Relaxed structures from a DFT study of interstitial H at the Si core of the basal 90° Shockley partial in SiC (P63mc)

They can include metastable forms and reference structures, such as a clean host or a free molecule. Learned potentials proposed many of the starting structures, and made any amorphous part.

The defect in the dipole's cell (C448HSi448, charge +1), relaxed in r2SCAN:
897
Lattice="19.5304 -20.1947 -1.4829 17.7455 20.1947 1.5496 0 0 12.3107" pbc="T T T"
C 7.014 -2.979 -0.084
Si 5.338 -2.253 -0.105
C 19.108 -17.969 -0.037
Si 20.906 -17.344 -0.037
C 15.69 -15.426 -0.016
C 20.986 -15.45 -0.012
Si 17.464 -14.802 -0.01
Si 22.778 -14.826 -0.005
C 17.499 -12.909 0.012
C 22.816 -12.919 0.022
Si 15.736 -12.278 0.014
Si 21.042 -12.286 0.02
Si 26.39 -12.314 0.045
C 10.428 -10.418 0.024
C 15.735 -10.398 0.033
C 21.052 -10.39 0.04
Si 13.961 -9.781 0.033
Si 19.27 -9.761 0.041
Si 24.62 -9.747 0.049
C 8.648 -7.953 0.005
Si 10.419 -7.358 0.038
C 31.828 -5.323 0.03
Si 6.937 -4.853 -0.033
Si 28.189 -4.58 0.029
C 33.764 -2.815 -0.004
C 28.179 -2.603 -0.021
Si 32.008 -2.153 -0.014
C 26.4 -10.393 0.051
C 13.939 -7.903 0.052
C 19.248 -7.864 0.061
C 24.616 -7.826 0.065
C 29.981 -7.83 0.054
Si 15.693 -7.261 0.061
Si 21.017 -7.233 0.068
Si 26.401 -7.178 0.066
C 10.412 -5.509 0.062
C 15.64 -5.377 0.087
C 20.961 -5.34 0.09
C 26.384 -5.247 0.078
Si 12.137 -4.82 0.085
Si 17.385 -4.729 0.093
Si 22.726 -4.699 0.102
C 12.082 -2.935 0.133
C 17.268 -2.836 0.119
C 22.585 -2.802 0.149
Si 15.472 -2.219 0.127
Si 20.76 -2.184 0.132
Si 26.226 -2.061 0.144
C 20.559 -0.301 0.145
Si 18.752 0.326 0.134
Si 10.319 -2.408 0.156
C 15.247 -0.334 0.155
Si 13.42 0.279 0.2
Si 24.033 0.379 0.202
C 25.833 -0.214 0.301
C 9.896 -0.574 0.452
C 8.31 -0.558 1.1
C 29.626 -0.197 1.302
C 4.444 -2.876 1.446
Si 7.891 -2.391 1.442
Si 2.722 -2.213 1.448
C 2.937 -0.317 1.409
Si 4.764 0.294 1.363
Si 31.421 0.385 1.424
C 4.941 2.185 1.428
Si 6.779 2.769 1.437
Si 18.25 -17.332 1.504
C 23.659 -15.469 1.53
C 18.33 -15.441 1.525
Si 14.834 -14.778 1.527
Si 20.112 -14.812 1.53
C 14.856 -12.896 1.549
Si 7.768 -7.351 1.538
C 7.781 -5.495 1.521
C 31.009 -2.761 1.524
Si 34.69 -2.186 1.526
Si 29.218 -2.053 1.496
C 34.89 -0.292 1.488
Si 36.694 0.334 1.498
C 31.588 2.272 1.497
Si 33.364 2.881 1.51
Si 28.165 3.02 1.526
C 6.821 4.678 1.493
C 28.177 4.866 1.54
Si 29.948 5.449 1.538
C 12.209 9.777 1.55
Si 10.434 10.434 1.544
C 15.805 12.308 1.529
C 21.102 12.283 1.533
Si 17.59 12.931 1.526
Si 22.874 12.887 1.534
Si 12.252 12.968 1.529
C 17.652 14.824 1.504
C 22.912 14.763 1.51
Si 14.116 15.481 1.504
Si 19.443 15.452 1.499
C 19.564 17.349 1.468
Si 17.824 17.996 1.469
C 20.152 -12.912 1.554
C 25.489 -12.942 1.577
Si 13.091 -12.273 1.551
Si 18.383 -12.284 1.555
Si 23.713 -12.294 1.567
C 13.087 -10.408 1.568
C 18.388 -10.394 1.576
C 23.726 -10.386 1.583
Si 11.312 -9.808 1.566
Si 16.612 -9.767 1.576
Si 21.942 -9.755 1.583
Si 27.293 -9.747 1.594
C 11.301 -7.947 1.577
C 16.586 -7.877 1.597
C 21.927 -7.848 1.602
C 27.298 -7.814 1.601
Si 13.052 -7.3 1.593
Si 18.348 -7.245 1.604
Si 23.706 -7.21 1.608
Si 29.085 -7.173 1.588
C 13.016 -5.426 1.62
C 18.289 -5.356 1.627
C 23.664 -5.306 1.629
C 29.098 -5.234 1.573
Si 9.542 -4.918 1.602
Si 14.747 -4.753 1.63
Si 20.044 -4.715 1.635
Si 30.935 -4.663 1.561
Si 25.445 -4.644 1.633
C 10.508 2.085 1.648
C 21.243 2.231 1.647
C 26.427 2.389 1.639
Si 12.3 2.769 1.648
Si 17.692 2.84 1.642
Si 22.979 2.881 1.648
C 12.235 4.673 1.604
C 17.611 4.727 1.612
C 22.918 4.762 1.611
Si 8.627 5.288 1.561
Si 14.018 5.332 1.604
Si 19.374 5.368 1.609
Si 24.661 5.433 1.597
C 8.636 7.221 1.555
C 13.992 7.239 1.579
C 19.338 7.259 1.584
C 24.642 7.3 1.578
C 29.953 7.317 1.559
Si 12.205 7.863 1.569
Si 17.557 7.88 1.579
Si 22.868 7.896 1.58
Si 28.179 7.92 1.562
C 17.552 9.771 1.556
C 22.857 9.766 1.563
Si 15.779 10.406 1.55
Si 21.09 10.398 1.556
Si 26.397 10.38 1.566
C 9.558 -3.087 1.667
C 14.646 -2.861 1.663
C 19.918 -2.822 1.664
C 25.35 -2.742 1.67
Si 12.862 -2.261 1.682
Si 18.109 -2.201 1.661
Si 23.477 -2.152 1.678
C 17.909 -0.316 1.673
C 23.21 -0.276 1.723
Si 16.095 0.31 1.685
Si 21.405 0.343 1.686
C 15.932 2.202 1.652
C 12.572 -0.378 1.765
Si 10.701 0.186 1.892
Si 26.623 0.547 1.889
Si 7.494 0.207 2.747
Si 28.837 0.547 2.805
C 5.623 -0.359 2.873
C 19.108 -17.969 3.04
Si 20.906 -17.344 3.04
Si 6.937 -4.853 3.045
C 7.014 -2.98 2.993
Si 5.338 -2.253 2.973
C 32.244 -0.265 2.976
Si 2.081 0.322 2.957
Si 34.046 0.349 3.02
C 7.686 2.106 2.967
C 2.245 2.214 2.98
C 34.208 2.239 3.046
C 29.008 2.391 3.042
Si 4.059 2.828 2.975
Si 30.769 2.942 3.044
Si 5.931 5.334 3.034
C 14.987 14.838 3.045
C 20.295 14.807 3.043
Si 22.075 15.422 3.04
Si 16.79 15.464 3.039
C 16.91 17.362 3.014
C 15.69 -15.426 3.062
C 20.986 -15.45 3.065
Si 17.464 -14.802 3.068
Si 22.778 -14.826 3.073
C 17.499 -12.909 3.09
C 22.816 -12.919 3.1
Si 15.736 -12.278 3.091
Si 21.042 -12.286 3.098
Si 26.39 -12.313 3.123
C 10.428 -10.418 3.102
C 15.735 -10.398 3.111
C 21.052 -10.389 3.118
C 26.4 -10.392 3.129
Si 13.961 -9.781 3.111
Si 19.271 -9.761 3.119
Si 24.62 -9.747 3.127
C 8.648 -7.953 3.083
C 13.939 -7.903 3.13
C 19.249 -7.863 3.139
C 24.616 -7.827 3.143
C 29.977 -7.824 3.127
Si 10.419 -7.358 3.115
Si 15.693 -7.261 3.139
Si 21.019 -7.231 3.145
Si 26.4 -7.177 3.144
C 10.412 -5.509 3.14
C 31.821 -5.319 3.101
Si 28.184 -4.578 3.112
C 33.747 -2.813 3.067
C 28.173 -2.602 3.076
Si 31.98 -2.152 3.051
Si 9.543 2.693 3.139
C 9.527 4.628 3.118
C 14.932 4.71 3.149
C 25.543 4.83 3.137
C 30.812 4.813 3.071
Si 11.319 5.297 3.133
Si 16.705 5.355 3.145
Si 22.026 5.385 3.146
Si 27.299 5.466 3.091
C 11.31 7.221 3.11
C 16.67 7.252 3.121
C 21.995 7.268 3.122
C 27.294 7.324 3.1
Si 9.531 7.865 3.094
Si 14.884 7.872 3.114
Si 20.218 7.885 3.119
Si 25.519 7.913 3.113
C 9.538 9.789 3.083
C 14.885 9.771 3.092
C 20.209 9.768 3.098
C 25.511 9.772 3.106
Si 13.109 10.414 3.086
Si 18.44 10.404 3.091
Si 23.738 10.386 3.098
C 13.133 12.326 3.069
C 18.462 12.299 3.068
C 23.741 12.259 3.079
Si 14.928 12.941 3.065
Si 20.238 12.918 3.067
C 15.64 -5.377 3.164
C 20.965 -5.337 3.167
C 26.385 -5.252 3.16
Si 12.137 -4.82 3.163
Si 17.385 -4.729 3.17
Si 22.733 -4.693 3.175
C 12.082 -2.935 3.211
C 17.266 -2.836 3.195
C 22.615 -2.797 3.207
Si 10.319 -2.408 3.234
Si 15.471 -2.219 3.204
Si 20.781 -2.185 3.2
Si 26.227 -2.073 3.214
C 15.246 -0.334 3.232
C 20.567 -0.303 3.218
Si 18.757 0.325 3.209
C 13.241 2.171 3.2
C 18.599 2.216 3.184
C 23.863 2.261 3.192
Si 15.013 2.819 3.185
Si 20.348 2.855 3.181
Si 25.566 2.972 3.176
C 20.272 4.739 3.152
Si 13.42 0.279 3.277
Si 24.04 0.374 3.275
C 25.837 -0.22 3.382
C 9.896 -0.574 3.53
C 8.31 -0.558 4.178
C 29.625 -0.197 4.379
Si 4.764 0.294 4.441
C 4.444 -2.876 4.524
Si 7.891 -2.391 4.519
Si 2.722 -2.213 4.526
C 2.937 -0.317 4.487
Si 31.42 0.386 4.5
C 4.94 2.185 4.506
Si 6.779 2.769 4.515
C 19.566 17.349 4.545
Si 17.826 17.996 4.545
C 18.015 19.892 4.519
Si 18.251 -17.332 4.582
C 23.658 -15.469 4.608
C 18.33 -15.441 4.603
Si 14.834 -14.778 4.605
Si 20.112 -14.811 4.608
C 14.856 -12.896 4.627
C 20.152 -12.912 4.632
Si 13.091 -12.274 4.628
Si 18.383 -12.283 4.633
Si 23.713 -12.294 4.644
C 13.087 -10.409 4.646
Si 11.312 -9.808 4.644
Si 7.768 -7.351 4.615
C 7.781 -5.495 4.598
Si 30.936 -4.664 4.637
C 31.011 -2.761 4.604
Si 34.691 -2.186 4.595
Si 29.221 -2.052 4.57
C 34.889 -0.292 4.563
Si 36.693 0.334 4.574
C 31.588 2.272 4.575
Si 33.364 2.881 4.587
Si 28.166 3.02 4.603
C 6.821 4.678 4.571
C 28.178 4.865 4.619
Si 8.627 5.287 4.638
Si 29.949 5.449 4.616
C 8.636 7.221 4.632
C 29.953 7.317 4.636
Si 12.204 7.863 4.647
Si 28.179 7.92 4.64
C 12.208 9.777 4.627
C 17.553 9.77 4.634
C 22.857 9.766 4.64
Si 10.432 10.437 4.62
Si 15.78 10.406 4.627
Si 21.09 10.398 4.633
Si 26.397 10.38 4.643
C 15.806 12.307 4.606
C 21.103 12.283 4.611
Si 17.591 12.93 4.603
Si 22.874 12.887 4.612
Si 12.249 12.971 4.604
C 17.654 14.823 4.581
C 22.912 14.763 4.588
Si 14.111 15.483 4.578
Si 19.444 15.452 4.576
C 25.489 -12.942 4.654
C 18.388 -10.394 4.653
C 23.726 -10.386 4.661
Si 16.612 -9.767 4.654
Si 21.942 -9.755 4.661
Si 27.293 -9.747 4.672
C 11.301 -7.947 4.655
C 16.586 -7.877 4.675
C 21.928 -7.848 4.681
C 27.298 -7.813 4.68
Si 13.052 -7.3 4.671
Si 18.348 -7.245 4.681
Si 23.706 -7.21 4.685
Si 29.086 -7.174 4.665
C 13.016 -5.426 4.698
C 18.29 -5.356 4.704
C 23.664 -5.306 4.707
C 29.099 -5.235 4.652
Si 9.542 -4.918 4.68
Si 14.747 -4.753 4.708
Si 20.045 -4.715 4.709
Si 25.445 -4.644 4.711
C 9.558 -3.087 4.744
C 14.646 -2.861 4.741
C 19.92 -2.822 4.731
Si 18.11 -2.201 4.733
Si 23.479 -2.152 4.746
C 17.909 -0.316 4.747
C 10.508 2.085 4.726
C 15.932 2.202 4.728
C 21.243 2.231 4.725
C 26.429 2.387 4.718
Si 12.3 2.769 4.726
Si 17.692 2.84 4.718
Si 22.979 2.881 4.723
C 12.235 4.673 4.682
C 17.611 4.727 4.689
C 22.918 4.762 4.689
Si 14.018 5.332 4.681
Si 19.374 5.368 4.685
Si 24.661 5.432 4.674
C 13.991 7.239 4.656
C 19.338 7.259 4.661
C 24.642 7.3 4.656
Si 17.558 7.88 4.656
Si 22.868 7.896 4.657
C 25.352 -2.742 4.757
Si 12.862 -2.261 4.76
C 12.572 -0.378 4.843
C 23.21 -0.277 4.799
Si 16.095 0.31 4.761
Si 21.405 0.343 4.759
Si 10.701 0.186 4.97
Si 26.621 0.545 4.963
Si 7.494 0.207 5.825
Si 28.838 0.546 5.881
C 5.623 -0.359 5.951
Si 2.08 0.322 6.034
C 7.686 2.106 6.045
C 19.108 -17.969 6.118
Si 20.906 -17.344 6.118
C 15.69 -15.426 6.14
C 20.986 -15.45 6.143
Si 17.465 -14.802 6.145
Si 6.937 -4.853 6.122
C 7.014 -2.979 6.071
C 33.767 -2.815 6.136
Si 5.338 -2.253 6.051
Si 32.012 -2.154 6.114
C 32.248 -0.264 6.052
Si 34.049 0.35 6.096
C 2.245 2.214 6.057
C 34.21 2.239 6.124
C 29.009 2.39 6.121
Si 4.059 2.827 6.053
Si 30.77 2.942 6.121
C 30.812 4.813 6.149
Si 5.931 5.334 6.111
C 13.134 12.325 6.143
C 18.462 12.299 6.146
Si 14.928 12.941 6.14
Si 20.238 12.918 6.145
C 14.987 14.838 6.117
C 20.295 14.807 6.121
Si 22.075 15.422 6.118
Si 16.79 15.464 6.114
C 16.911 17.362 6.086
Si 22.778 -14.826 6.15
C 17.499 -12.908 6.168
C 22.816 -12.919 6.177
Si 15.736 -12.278 6.169
Si 21.042 -12.286 6.175
Si 26.39 -12.314 6.201
C 10.428 -10.418 6.179
C 15.735 -10.399 6.189
C 21.052 -10.389 6.195
C 26.4 -10.393 6.207
Si 13.961 -9.781 6.189
Si 19.271 -9.761 6.196
Si 24.62 -9.747 6.205
C 8.648 -7.953 6.161
C 13.939 -7.903 6.207
C 19.248 -7.864 6.217
C 24.617 -7.826 6.222
C 29.982 -7.832 6.2
Si 10.419 -7.358 6.193
Si 15.693 -7.26 6.216
Si 21.018 -7.233 6.222
Si 26.401 -7.178 6.223
C 10.412 -5.509 6.217
C 15.64 -5.377 6.242
C 20.962 -5.339 6.245
C 31.829 -5.325 6.172
C 26.385 -5.245 6.242
Si 12.137 -4.82 6.241
Si 17.385 -4.728 6.247
Si 22.728 -4.698 6.249
Si 28.191 -4.582 6.193
C 28.186 -2.604 6.17
Si 9.543 2.693 6.217
C 9.527 4.628 6.196
C 14.933 4.71 6.227
C 20.271 4.74 6.228
C 25.543 4.83 6.215
Si 11.319 5.296 6.211
Si 16.705 5.355 6.223
Si 22.024 5.387 6.221
Si 27.299 5.465 6.169
C 11.31 7.221 6.188
C 16.671 7.252 6.198
C 21.994 7.269 6.199
C 27.294 7.323 6.178
Si 9.531 7.864 6.171
Si 14.885 7.872 6.192
Si 20.218 7.886 6.196
Si 25.519 7.913 6.19
C 9.538 9.789 6.159
C 14.885 9.771 6.17
C 20.209 9.768 6.176
C 25.511 9.772 6.184
Si 13.109 10.413 6.162
Si 18.44 10.404 6.169
Si 23.738 10.386 6.176
C 23.741 12.258 6.156
C 12.082 -2.935 6.289
C 17.269 -2.835 6.271
C 22.592 -2.801 6.268
Si 10.319 -2.408 6.312
Si 15.472 -2.219 6.281
Si 20.763 -2.184 6.269
Si 26.23 -2.063 6.289
C 15.248 -0.334 6.309
C 20.558 -0.301 6.291
Si 18.752 0.326 6.283
Si 24.03 0.378 6.348
C 13.241 2.171 6.277
C 18.596 2.217 6.261
C 23.86 2.264 6.271
Si 15.013 2.819 6.262
Si 20.345 2.857 6.256
Si 25.565 2.972 6.253
Si 13.42 0.279 6.354
C 25.829 -0.218 6.461
C 9.896 -0.574 6.607
C 8.31 -0.558 7.256
C 29.632 -0.195 7.459
Si 4.763 0.294 7.518
C 4.443 -2.875 7.602
Si 7.891 -2.391 7.597
Si 2.721 -2.213 7.604
Si 29.332 -2.062 7.602
C 2.936 -0.317 7.564
C 34.89 -0.292 7.64
Si 31.429 0.391 7.578
C 4.94 2.185 7.583
Si 6.779 2.769 7.593
C 6.821 4.678 7.649
C 19.564 17.349 7.622
Si 17.824 17.996 7.621
C 18.014 19.892 7.595
Si 18.251 -17.332 7.66
C 23.659 -15.469 7.685
C 18.33 -15.441 7.681
Si 14.834 -14.779 7.682
Si 20.113 -14.812 7.686
C 14.856 -12.897 7.704
C 20.152 -12.912 7.71
C 25.489 -12.942 7.732
Si 13.091 -12.274 7.706
Si 18.383 -12.284 7.711
Si 23.713 -12.294 7.722
C 13.087 -10.409 7.723
C 18.387 -10.394 7.731
C 23.726 -10.385 7.739
Si 11.312 -9.808 7.721
Si 16.612 -9.767 7.732
Si 21.941 -9.755 7.739
Si 27.294 -9.748 7.749
C 11.301 -7.947 7.732
Si 7.768 -7.351 7.693
Si 13.052 -7.299 7.748
Si 29.095 -7.186 7.737
C 7.781 -5.495 7.676
C 29.118 -5.259 7.719
Si 30.955 -4.674 7.708
C 31.075 -2.772 7.658
Si 34.692 -2.186 7.674
Si 36.694 0.334 7.652
C 31.591 2.274 7.652
Si 33.367 2.883 7.665
Si 28.168 3.017 7.682
C 28.177 4.862 7.697
Si 8.627 5.288 7.716
Si 29.948 5.448 7.694
C 8.636 7.221 7.71
C 13.992 7.239 7.734
C 19.338 7.259 7.739
C 24.641 7.301 7.733
C 29.953 7.316 7.714
Si 12.205 7.862 7.724
Si 17.557 7.88 7.734
Si 22.867 7.896 7.734
Si 28.179 7.92 7.718
C 12.21 9.776 7.704
C 17.552 9.771 7.712
C 22.857 9.766 7.718
Si 10.434 10.433 7.696
Si 15.779 10.406 7.705
Si 21.09 10.398 7.711
Si 26.397 10.38 7.721
C 15.805 12.308 7.683
C 21.102 12.283 7.688
Si 17.59 12.931 7.681
Si 22.874 12.887 7.69
Si 12.252 12.967 7.678
C 17.652 14.824 7.658
C 22.912 14.763 7.666
Si 14.117 15.481 7.651
Si 19.443 15.452 7.654
C 16.585 -7.877 7.752
C 21.926 -7.849 7.759
C 27.302 -7.814 7.757
Si 18.347 -7.245 7.758
Si 23.704 -7.212 7.763
C 13.017 -5.426 7.775
C 18.289 -5.356 7.782
C 23.659 -5.308 7.786
Si 9.542 -4.918 7.757
Si 14.748 -4.753 7.785
Si 20.043 -4.715 7.787
Si 25.437 -4.656 7.791
C 9.558 -3.087 7.822
C 14.647 -2.86 7.818
C 19.919 -2.82 7.81
C 25.293 -2.745 7.809
Si 12.863 -2.26 7.838
Si 18.109 -2.2 7.812
Si 23.398 -2.144 7.804
C 17.909 -0.315 7.826
Si 16.095 0.31 7.839
Si 21.384 0.35 7.833
C 10.508 2.085 7.804
C 15.931 2.203 7.806
C 21.236 2.236 7.801
C 26.426 2.383 7.797
Si 12.3 2.769 7.803
Si 17.691 2.84 7.796
Si 22.97 2.891 7.795
C 12.235 4.673 7.76
C 17.611 4.727 7.767
C 22.915 4.767 7.765
Si 14.018 5.331 7.759
Si 19.374 5.369 7.762
Si 24.659 5.434 7.751
C 12.573 -0.378 7.92
C 23.185 -0.268 7.871
Si 10.701 0.186 8.048
Si 26.609 0.544 8.032
Si 7.494 0.207 8.902
C 5.623 -0.359 9.029
Si 28.841 0.535 8.974
C 7.014 -2.979 9.149
Si 5.337 -2.253 9.128
C 32.251 -0.265 9.131
Si 2.08 0.322 9.112
C 7.686 2.106 9.123
C 2.245 2.214 9.135
Si 4.059 2.827 9.13
C 19.108 -17.969 9.196
Si 20.906 -17.344 9.196
C 15.69 -15.426 9.217
C 20.986 -15.45 9.221
Si 17.465 -14.802 9.223
Si 22.778 -14.826 9.228
C 17.499 -12.909 9.245
Si 15.736 -12.278 9.247
C 8.648 -7.953 9.238
Si 6.937 -4.853 9.2
C 33.765 -2.815 9.222
C 28.492 -2.698 9.204
Si 32.01 -2.153 9.205
H 27.535 -2.122 9.181
Si 34.051 0.35 9.175
C 34.211 2.239 9.202
C 29.008 2.381 9.198
Si 30.771 2.939 9.199
C 30.811 4.811 9.227
Si 5.931 5.334 9.189
Si 27.299 5.465 9.246
Si 9.531 7.864 9.249
C 9.539 9.789 9.237
C 14.885 9.771 9.247
Si 13.109 10.413 9.24
Si 18.44 10.404 9.247
C 13.133 12.326 9.222
C 18.461 12.299 9.224
C 23.741 12.258 9.234
Si 14.928 12.942 9.218
Si 20.238 12.919 9.222
C 14.987 14.839 9.196
C 20.294 14.807 9.198
Si 22.075 15.422 9.195
Si 16.791 15.464 9.193
C 16.911 17.362 9.166
C 22.816 -12.919 9.255
Si 21.042 -12.287 9.253
Si 26.39 -12.314 9.278
C 10.428 -10.418 9.257
C 15.735 -10.399 9.266
C 21.052 -10.39 9.273
C 26.401 -10.393 9.285
Si 13.961 -9.781 9.266
Si 19.27 -9.761 9.274
Si 24.622 -9.746 9.282
C 13.939 -7.902 9.285
C 19.247 -7.864 9.294
C 24.62 -7.822 9.298
C 29.981 -7.83 9.283
Si 10.42 -7.358 9.271
Si 15.693 -7.26 9.294
Si 21.017 -7.233 9.3
Si 26.407 -7.177 9.3
C 10.412 -5.509 9.295
C 15.64 -5.376 9.32
C 20.96 -5.338 9.323
C 31.83 -5.321 9.257
C 26.399 -5.229 9.315
Si 12.137 -4.82 9.318
Si 17.385 -4.728 9.325
Si 22.723 -4.698 9.33
Si 28.235 -4.625 9.262
C 18.595 2.218 9.34
C 23.846 2.282 9.346
Si 9.543 2.693 9.294
Si 15.013 2.819 9.34
Si 20.343 2.859 9.336
Si 25.562 2.975 9.331
C 9.527 4.628 9.274
C 14.933 4.71 9.305
C 20.27 4.741 9.307
C 25.541 4.831 9.291
Si 11.319 5.296 9.289
Si 16.706 5.355 9.301
Si 22.024 5.387 9.301
C 11.311 7.22 9.265
C 16.671 7.252 9.276
C 21.994 7.27 9.277
C 27.293 7.324 9.255
Si 14.885 7.872 9.27
Si 20.218 7.886 9.274
Si 25.519 7.913 9.268
C 20.208 9.768 9.253
C 25.511 9.772 9.261
Si 23.738 10.386 9.254
C 12.082 -2.935 9.367
C 17.269 -2.835 9.35
C 22.591 -2.795 9.363
Si 10.319 -2.408 9.389
Si 15.472 -2.219 9.359
Si 20.757 -2.181 9.355
Si 25.717 -1.973 9.397
C 15.248 -0.334 9.387
C 20.558 -0.298 9.374
Si 13.42 0.279 9.432
Si 18.75 0.327 9.364
Si 23.97 0.415 9.425
C 13.241 2.171 9.355
C 25.774 -0.177 9.536
C 9.896 -0.574 9.685
C 8.31 -0.558 10.333
C 29.642 -0.2 10.546
C 2.936 -0.317 10.642
Si 4.763 0.294 10.596
Si 18.251 -17.332 10.738
C 4.443 -2.875 10.679
Si 7.891 -2.391 10.675
Si 2.721 -2.213 10.682
C 34.89 -0.292 10.72
Si 36.694 0.334 10.731
Si 31.433 0.387 10.659
C 4.94 2.185 10.661
C 31.591 2.272 10.731
Si 6.779 2.769 10.67
Si 33.367 2.882 10.743
C 6.821 4.678 10.726
C 17.652 14.824 10.736
C 22.911 14.763 10.743
Si 14.118 15.482 10.733
Si 19.443 15.452 10.732
C 19.564 17.349 10.7
Si 17.824 17.996 10.7
C 18.014 19.892 10.674
C 23.659 -15.469 10.763
C 18.33 -15.441 10.758
Si 14.834 -14.778 10.76
Si 20.112 -14.812 10.764
C 14.856 -12.897 10.782
C 20.152 -12.912 10.787
C 25.489 -12.942 10.809
Si 13.091 -12.274 10.784
Si 18.383 -12.284 10.788
Si 23.713 -12.294 10.8
C 13.087 -10.408 10.801
C 18.387 -10.395 10.808
C 23.726 -10.385 10.816
Si 11.312 -9.808 10.799
Si 16.611 -9.767 10.809
Si 21.941 -9.756 10.816
Si 27.294 -9.748 10.827
C 11.301 -7.947 10.81
C 16.585 -7.877 10.83
C 21.926 -7.85 10.835
C 27.302 -7.814 10.835
Si 7.768 -7.351 10.771
Si 13.052 -7.299 10.826
Si 18.347 -7.245 10.837
Si 23.703 -7.213 10.841
Si 29.094 -7.183 10.825
C 7.781 -5.495 10.754
C 29.116 -5.252 10.814
Si 9.542 -4.918 10.835
Si 30.954 -4.672 10.799
C 31.066 -2.771 10.775
Si 34.691 -2.186 10.758
Si 29.321 -2.056 10.766
Si 28.165 3.019 10.757
C 12.235 4.673 10.837
C 17.611 4.728 10.845
C 22.915 4.767 10.846
C 28.177 4.864 10.773
Si 8.627 5.288 10.794
Si 14.018 5.332 10.837
Si 19.374 5.369 10.842
Si 24.659 5.434 10.83
Si 29.948 5.449 10.771
C 8.637 7.221 10.788
C 13.992 7.239 10.812
C 19.338 7.259 10.817
C 24.642 7.301 10.811
C 29.953 7.316 10.792
Si 12.205 7.862 10.802
Si 17.557 7.881 10.812
Si 22.867 7.897 10.813
Si 28.179 7.92 10.795
C 12.21 9.776 10.783
C 17.552 9.771 10.789
C 22.857 9.766 10.796
Si 10.435 10.433 10.776
Si 15.779 10.406 10.783
Si 21.09 10.398 10.789
Si 26.397 10.38 10.799
C 15.805 12.309 10.761
C 21.102 12.283 10.766
Si 17.59 12.931 10.759
Si 22.874 12.887 10.767
Si 12.253 12.968 10.759
C 13.017 -5.426 10.853
C 18.289 -5.356 10.86
C 23.658 -5.31 10.861
Si 14.748 -4.753 10.863
Si 20.043 -4.715 10.867
Si 25.435 -4.66 10.866
C 9.558 -3.087 10.899
C 14.647 -2.86 10.896
C 19.919 -2.82 10.894
C 25.276 -2.754 10.949
Si 12.863 -2.26 10.915
Si 18.108 -2.2 10.892
Si 23.389 -2.144 10.935
C 17.908 -0.315 10.906
Si 16.094 0.31 10.917
Si 21.385 0.35 10.922
C 10.508 2.085 10.881
C 15.931 2.203 10.884
C 21.236 2.236 10.882
C 26.424 2.389 10.869
Si 12.3 2.769 10.881
Si 17.691 2.84 10.875
Si 22.971 2.891 10.885
C 12.573 -0.378 10.998
C 23.188 -0.267 10.96
Si 10.701 0.186 11.125
Si 26.618 0.553 11.126
Si 7.494 0.207 11.98
Si 28.843 0.546 12.04
C 5.623 -0.359 12.106
C 32.252 -0.265 12.213
Si 2.08 0.322 12.19
C 7.686 2.106 12.2
C 2.245 2.214 12.213
Si 4.059 2.827 12.208
C 16.911 17.362 12.246
Si 34.05 0.35 12.255
C 34.21 2.239 12.28
C 29.006 2.389 12.274
Si 30.77 2.941 12.277
C 30.811 4.812 12.304
Si 5.931 5.334 12.267
Si 27.299 5.466 12.324
C 11.311 7.221 12.343
C 27.294 7.324 12.333
Si 9.531 7.865 12.327
Si 14.885 7.872 12.347
Si 25.519 7.913 12.346
C 9.539 9.79 12.316
C 14.885 9.771 12.325
C 20.208 9.768 12.331
C 25.511 9.772 12.339
Si 13.109 10.413 12.319
Si 18.44 10.404 12.325
Si 23.738 10.386 12.332
C 13.133 12.326 12.302
C 18.461 12.299 12.302
C 23.741 12.258 12.312
Si 14.928 12.942 12.297
Si 20.238 12.919 12.3
C 14.987 14.839 12.277
C 20.294 14.807 12.276
Si 22.075 15.422 12.273
Si 16.791 15.464 12.272
C 13.241 2.171 12.433
C 18.597 2.217 12.419
C 23.86 2.264 12.423
Si 9.543 2.693 12.372
Si 15.013 2.819 12.418
Si 20.345 2.857 12.417
Si 25.564 2.974 12.41
C 9.527 4.628 12.351
C 14.933 4.71 12.382
C 20.271 4.74 12.386
C 25.543 4.831 12.369
Si 11.319 5.297 12.366
Si 16.705 5.355 12.379
Si 22.025 5.387 12.381
C 16.671 7.252 12.354
C 21.994 7.27 12.356
Si 20.218 7.886 12.352
C 18.014 19.892 13.752
